Relaxed structures from a DFT study of these cases:
- solid Ga(C7H11N2)(Me)2 (C7H11N2 has SMILES CN(C)Cc1ccc[n-]1); molecular crystal, 4 formula units per primitive cell, hypothetical packing copied from the Al analogue
- gaseous Ga(C7H11N2)(Me)2 (C7H11N2 has SMILES CN(C)Cc1ccc[n-]1); 4 formula units per primitive cell, hypothetical packing copied from the Al analogue

They can include metastable forms, forms that only their symmetry keeps from distorting, and reference structures, such as a clean host or a free molecule. Many lattices were held, and may come from another functional.

The crystal (GaC9H17N2), relaxed in rev-vdW-DF2 with the lattice free:
{"group": "P2_1/c", "cell": {"a": 8.454, "b": 8.952, "c": 14.159, "beta": 94.46}, "sites": [["C", "4e", 0.1542, 0.6967, 0.9515], ["C", "4e", 0.1698, 0.5664, 0.6504], ["C", "4e", 0.1737, 0.5689, 0.2256], ["C", "4e", 0.2442, 0.2023, 0.9321], ["C", "4e", 0.2738, 0.2126, 0.3502], ["C", "4e", 0.3347, 0.0429, 0.6105], ["C", "4e", 0.391, 0.1585, 0.9742], ["C", "4e", 0.4377, 0.2101, 0.3461], ["C", "4e", 0.4532, 0.6428, 0.2206], ["Ga", "4e", 0.2583, 0.7215, 0.57], ["H", "4e", 0.0451, 0.5897, 0.6622], ["H", "4e", 0.0626, 0.6152, 0.9684], ["H", "4e", 0.0688, 0.5294, 0.1817], ["H", "4e", 0.0944, 0.7134, 0.4094], ["H", "4e", 0.1293, 0.1776, 0.9582], ["H", "4e", 0.1445, 0.6739, 0.2605], ["H", "4e", 0.1749, 0.0443, 0.1167], ["H", "4e", 0.1866, 0.1607, 0.3], ["H", "4e", 0.2076, 0.0165, 0.7798], ["H", "4e", 0.231, 0.0702, 0.5622], ["H", "4e", 0.2375, 0.5602, 0.72], ["H", "4e", 0.2385, 0.6392, 0.9084], ["H", "4e", 0.3585, 0.137, 0.6601], ["H", "4e", 0.4164, 0.7246, 0.2734], ["H", "4e", 0.4197, 0.0953, 0.0389], ["H", "4e", 0.4376, 0.026, 0.5688], ["H", "4e", 0.493, 0.0468, 0.2394], ["N", "4e", 0.3045, 0.595, 0.1641], ["N", "4e", 0.4912, 0.711, 0.5784]]}

A free molecule (9 C, 1 Ga, 17 H and 2 N atoms), relaxed in rev-vdW-DF2:
29
pbc="F F F"
H -3.466 -0.185 -3.066
H -1.706 1.9 -2.941
H -2.54 -2.062 -1.324
H 2.264 2.294 0.912
H 2.789 0.651 0.411
H 2.123 0.916 2.049
H -0.141 2.723 1.235
H -0.275 1.306 2.333
H -1.317 1.414 0.877
H 1.475 0.886 -1.451
H 0.523 2.353 -1.09
H 2.658 -2.093 0.636
H 2.293 -1.574 -1.036
H 1.668 -3.116 -0.424
H -0.989 -2.699 2.177
H -1.659 -1.053 2.25
H -0.098 -1.432 3.036
C -2.57 -0.123 -2.454
C -1.655 0.964 -2.389
C -2.11 -1.096 -1.575
C -0.672 0.592 -1.483
N -0.946 -0.664 -0.987
C 2.047 1.213 0.994
C -0.321 1.634 1.286
C 0.555 1.255 -0.959
C 1.883 -2.073 -0.145
C -0.728 -1.63 2.155
N 0.695 0.909 0.495
Ga 0.22 -1.21 0.478
